Relaxed point defects in CuTaO3 (C2/m)

Each is one defect in a periodic cell, named by the atoms that it adds and removes. Nearby atoms may have rearranged, and its site needn't be the most stable one. Unless it was free, the lattice is the bulk crystal's, which may come from another functional.

Ta in place of one Cu atom (Cu15O48Ta17, charge +4), loosely relaxed in r2SCAN:
80
Lattice="0.0259 -8.5337 -6.7617 -0.0259 -8.5337 6.7617 -9.4973 0 -6.7638" pbc="T T T"
O -8.193 -8.51 -10.77
O -6.011 -9.695 -9.952
O -5.964 -7.125 -9.377
Ta -7.079 -8.463 -8.568
O -8.475 -9.977 -8.545
O -8.564 -7.202 -8.449
Cu -6.818 -12.648 -8.16
Cu -2.111 -8.528 -8.129
Cu -6.804 -4.323 -8.132
O -6.407 -8.635 -6.913
Cu -9.402 -9.907 -6.834
Cu -9.44 -7.266 -6.764
Cu -4.713 -11.381 -6.723
Cu -4.726 -5.638 -6.709
O -7.757 -12.642 -6.63
O -3.149 -8.534 -6.639
O -7.717 -4.479 -6.597
Cu -7.359 -8.623 -5.356
O -5.762 -2.71 -5.214
O -5.659 -14.19 -5.13
O -5.632 -11.36 -5.083
O -0.979 -9.919 -5.132
O -0.985 -7.131 -5.103
O -5.659 -5.675 -5.064
Ta -7.107 -12.76 -4.951
Ta -2.481 -8.532 -4.968
Ta -7.173 -4.424 -4.885
Ta -7.006 -1.127 -4.936
O -8.201 -2.596 -4.443
O -8.267 -14.165 -4.162
O -8.231 -11.441 -4.059
O -3.507 -9.902 -4.06
O -3.553 -7.17 -4.031
O -8.358 -5.558 -4
O -3.539 -4.25 -3.8
O -3.527 -12.815 -3.745
O -8.194 -8.556 -3.679
Ta 0.003 -6.764 -3.451
Ta -4.712 -14.507 -3.415
Ta -9.505 -10.258 -3.418
Ta -4.557 -2.615 -3.358
Ta -4.745 -11.107 -3.314
Ta -0.189 -10.242 -3.32
Ta -4.785 -6.013 -3.26
O -5.956 -12.795 -2.979
O -1.157 -8.573 -2.959
O -5.984 -4.172 -3.035
O -1.217 -11.577 -2.673
O -1.265 -2.873 -2.665
O -1.302 -14.243 -2.616
O -1.204 -5.629 -2.603
O -5.983 -9.912 -2.481
O -6.022 -7.156 -2.436
Ta -7.183 -8.602 -1.763
Ta -2.271 -4.248 -1.769
Ta -2.398 -12.894 -1.711
O -3.853 -14.243 -1.592
O -3.76 -11.419 -1.594
O -8.657 -9.945 -1.592
O -8.62 -7.173 -1.558
O -3.826 -5.552 -1.606
O -3.831 -2.755 -1.61
Cu -2.051 -8.559 -1.346
O -1.59 -12.92 -0.092
O -1.638 -4.173 -0.093
Cu -0.159 -15.686 -0.017
Cu -4.721 -11.524 0.003
Cu -4.737 -5.492 0.031
Cu -0.176 -1.346 -0.042
O -6.746 -8.827 0.149
O -3.1 -8.487 0.11
Cu -2.66 -12.853 1.353
Cu -2.647 -4.234 1.408
O -0.849 -9.913 1.586
O -0.852 -7.162 1.641
Ta -2.356 -8.509 1.757
O -3.445 -9.964 2.57
O -3.523 -7.215 2.641
Ta -0.075 -6.875 3.478
O -1.239 -8.552 3.78

Ta in place of one Cu atom (Cu15O48Ta17, charge +3, atomic moments summing to 0.7 μB), loosely relaxed in r2SCAN:
80
Lattice="0.0259 -8.5337 -6.7617 -0.0259 -8.5337 6.7617 -9.4973 0 -6.7638" pbc="T T T"
O -8.15 -8.508 -10.739
Ta -9.467 -6.799 -10.188
O -6.075 -9.835 -9.753
O -5.952 -7.161 -9.35
Ta -7.069 -8.534 -8.556
O -8.54 -9.96 -8.473
O -8.547 -7.212 -8.437
Cu -6.808 -12.688 -8.156
Cu -2.086 -8.54 -8.128
Cu -6.815 -4.303 -8.118
O -6.377 -8.724 -6.905
Cu -9.46 -9.889 -6.802
Cu -9.44 -7.266 -6.766
Cu -4.73 -11.395 -6.724
Cu -4.741 -5.584 -6.717
O -7.767 -12.714 -6.636
O -3.102 -8.545 -6.631
O -7.744 -4.39 -6.581
Cu -7.363 -8.633 -5.379
O -5.774 -2.66 -5.22
O -5.663 -14.196 -5.12
O -5.649 -11.372 -5.088
O -0.947 -9.947 -5.129
O -0.936 -7.149 -5.107
O -5.669 -5.627 -5.082
Ta -6.994 -1.041 -5.072
Ta -7.121 -12.773 -4.951
Ta -2.427 -8.55 -4.962
Ta -7.199 -4.36 -4.864
O -8.14 -2.633 -4.272
O -8.259 -14.163 -4.135
O -8.243 -11.428 -4.094
O -3.499 -9.909 -4.077
O -3.523 -7.17 -4.061
O -8.374 -5.541 -4.012
O -3.546 -4.242 -3.776
O -3.533 -12.814 -3.744
O -8.211 -8.534 -3.719
Ta -4.742 -14.517 -3.389
Ta -4.74 -11.108 -3.336
Ta -0.125 -10.279 -3.33
Ta -4.75 -5.99 -3.319
Ta -4.632 -2.575 -3.297
O -5.964 -12.799 -2.969
O -1.14 -8.585 -2.976
O -5.972 -4.187 -3.031
O -1.204 -11.597 -2.697
O -1.256 -2.894 -2.662
O -1.32 -14.255 -2.604
O -1.203 -5.656 -2.607
O -5.977 -9.897 -2.533
O -6.02 -7.124 -2.509
Ta -7.17 -8.56 -1.845
Ta -2.287 -4.277 -1.79
Ta -2.4 -12.873 -1.726
O -3.861 -14.223 -1.589
O -3.77 -11.401 -1.604
O -8.635 -9.933 -1.625
O -8.63 -7.163 -1.592
O -3.839 -5.576 -1.611
O -3.815 -2.77 -1.59
Cu -2.044 -8.566 -1.362
O -1.628 -12.851 -0.09
O -1.667 -4.217 -0.105
Cu -0.134 -15.718 -0.027
Cu -4.72 -11.48 0.004
O -6.701 -8.702 0.038
Cu -4.743 -5.512 0.033
Cu -0.072 -1.365 -0.009
O -3.082 -8.498 0.109
Cu -2.671 -12.806 1.376
Cu -2.666 -4.25 1.4
O -0.892 -9.923 1.605
O -0.877 -7.163 1.63
Ta -2.393 -8.522 1.781
O -3.496 -9.946 2.598
O -3.526 -7.191 2.649
Ta -0.02 -10.261 3.357
Ta -0.088 -6.858 3.446
O -1.242 -8.556 3.772

One Cu vacancy (Cu35O108Ta36, charge -1), relaxed in r2SCAN:
179
Lattice="-9.5492 -8.5337 6.7597 -14.2849 4.2668 -0.0031 4.8135 -4.2668 -13.5224" pbc="T T T"
Cu -2.616 -4.246 -12.142
O -5.633 -2.873 -11.894
O -10.386 -1.393 -11.897
Ta 2.432 -4.245 -11.721
O 1.31 -5.646 -10.861
O -8.234 -2.894 -10.876
O 1.245 -2.929 -10.869
O -3.474 -1.376 -10.875
O -3.496 -4.263 -10.526
O -8.261 -0.002 -10.536
Ta 0.055 -6.814 -10.156
Ta -4.722 -5.973 -10.15
Ta -4.734 -2.549 -10.134
Ta -9.492 -1.707 -10.135
O -1.187 -8.545 -9.765
O -5.953 -4.265 -9.758
O -10.703 -0.035 -9.727
O -5.983 -7.151 -9.42
O -10.745 -5.645 -9.412
O -1.211 -5.642 -9.408
O -10.733 -2.904 -9.407
O -1.233 -2.876 -9.39
O -5.981 -1.363 -9.412
Ta -7.085 -8.529 -8.585
Ta -11.857 -4.268 -8.582
Ta -2.327 -4.274 -8.587
Ta -7.111 0.019 -8.579
O -8.587 -7.134 -8.396
O -13.336 -5.668 -8.395
O -3.821 -5.661 -8.392
O -13.339 -2.877 -8.389
O -3.82 -2.875 -8.388
O -8.561 -1.413 -8.389
Cu -2.068 -8.515 -8.153
Cu -6.825 -4.264 -8.137
Cu -11.574 -0.028 -8.114
O -15.957 -8.564 -6.894
O -6.457 -8.463 -6.896
O -11.2 -4.268 -6.896
O -1.686 -4.273 -6.894
O -6.444 0.01 -6.895
Cu -9.5 -9.838 -6.754
Cu -9.514 -7.204 -6.768
Cu -14.272 -5.593 -6.774
Cu -4.746 -5.593 -6.764
Cu -14.266 -2.95 -6.762
Cu -4.736 -2.941 -6.756
Cu -9.489 -1.316 -6.759
Cu -9.511 1.319 -6.779
O -12.56 -8.538 -6.628
O -3.019 -8.458 -6.633
O -7.794 -4.267 -6.623
O -12.579 -0.006 -6.623
Cu -16.891 -8.593 -5.365
Cu -7.418 -8.53 -5.383
Cu -12.182 -4.26 -5.39
Cu -2.655 -4.259 -5.38
Cu -7.416 0 -5.384
O -5.732 -11.403 -5.076
O -10.426 -9.929 -5.129
O -10.422 -7.14 -5.131
O -15.183 -5.656 -5.14
O -5.658 -5.662 -5.13
O -15.177 -2.867 -5.13
O -5.66 -2.87 -5.13
O -10.418 -1.4 -5.133
O -0.91 -1.418 -5.131
O -10.427 1.391 -5.142
Ta -11.909 -8.535 -4.939
Ta -16.675 -4.265 -4.948
Ta -7.145 -4.268 -4.934
Ta -11.906 -0.003 -4.945
O -13.021 -7.155 -4.12
O -3.493 -7.157 -4.106
O -17.778 -5.647 -4.141
O -8.255 -5.65 -4.116
O -8.257 -2.893 -4.111
O -13.008 -1.386 -4.116
O -3.491 -1.368 -4.112
O -13.025 1.356 -4.11
O -8.285 -8.547 -3.763
O -13.042 -4.267 -3.765
O -3.522 -4.264 -3.761
O -8.285 -0.001 -3.764
Ta -19.05 -6.839 -3.453
Ta -9.511 -10.253 -3.377
Ta -9.506 -6.833 -3.375
Ta -14.275 -5.976 -3.387
Ta -4.749 -5.975 -3.376
Ta -14.269 -2.558 -3.384
Ta -4.739 -2.547 -3.382
Ta -9.507 -1.704 -3.381
Ta 0.019 -1.707 -3.385
Ta -9.533 1.725 -3.377
O -10.741 -8.53 -2.997
O -15.495 -4.267 -3.004
O -5.971 -4.264 -2.997
O -10.738 0.001 -2.997
O -5.984 -9.914 -2.641
O -15.525 -7.154 -2.649
O -6.005 -7.155 -2.645
O -10.756 -5.643 -2.646
O -10.759 -2.887 -2.642
O -1.24 -2.891 -2.643
O -15.519 -1.375 -2.646
O -5.997 -1.37 -2.645
Ta -7.098 -8.554 -1.827
Ta -11.871 -4.268 -1.825
Ta -2.344 -4.262 -1.82
Ta -7.115 0.007 -1.829
O -8.595 -9.937 -1.626
O -18.137 -7.151 -1.642
O -8.595 -7.15 -1.629
O -13.358 -5.663 -1.634
O -3.832 -5.662 -1.63
O -13.356 -2.874 -1.629
O -3.834 -2.869 -1.627
O -8.596 -1.393 -1.628
O -8.605 1.4 -1.633
O -13.375 2.879 -1.625
Cu -11.603 -8.524 -1.373
Cu -16.367 -4.275 -1.388
Cu -6.832 -4.269 -1.374
Cu -2.133 -0.056 -1.399
Cu -11.611 0.012 -1.377
O -6.448 -8.545 -0.139
O -11.222 -4.268 -0.136
O -15.979 -0.005 -0.135
O -6.469 0.015 -0.139
Cu -9.521 -9.865 0.005
Cu -9.511 -7.232 0.005
Cu -14.285 -5.598 -0.007
Cu -4.753 -5.582 -0.004
Cu -14.274 -2.953 0
Cu -4.747 -2.938 0.007
Cu -9.512 -1.321 0.003
Cu -9.533 1.32 -0.006
Cu -14.292 2.924 -0.001
O -12.581 -8.524 0.135
O -17.338 -4.271 0.124
O -7.809 -4.265 0.133
O -12.586 0.001 0.132
O -3.071 -0.033 0.128
Cu -7.445 -8.565 1.356
Cu -12.195 -4.27 1.375
Cu -16.947 -0.005 1.38
O -10.431 -7.158 1.631
O -15.205 -5.664 1.624
O -5.683 -5.665 1.62
O -15.205 -2.879 1.621
O -5.683 -2.875 1.628
O -10.446 -1.392 1.624
Ta -11.909 -8.518 1.817
Ta -16.699 -4.271 1.817
Ta -7.178 -4.282 1.829
Ta -11.939 0.005 1.822
O -13.045 -7.159 2.649
O -8.298 -5.65 2.628
O -17.814 -5.643 2.636
O -17.794 -2.879 2.625
O -8.281 -2.889 2.645
O -13.047 -1.381 2.639
O -8.319 -8.57 2.966
O -13.073 -4.266 2.993
O -17.828 0.002 2.995
Ta -9.52 -6.835 3.442
Ta -14.293 -5.974 3.378
Ta -14.304 -2.557 3.378
Ta -19.062 -1.715 3.374
O -10.76 -8.533 3.772
O -15.532 -4.268 3.759
O -15.554 -7.149 4.112
O -20.334 -5.641 4.093
O -10.793 -5.642 4.127
O -20.272 -2.925 4.104
Ta -21.458 -4.24 4.955
O -8.556 -7.13 5.071
O -13.394 -5.649 5.136
Cu -16.413 -4.281 5.376
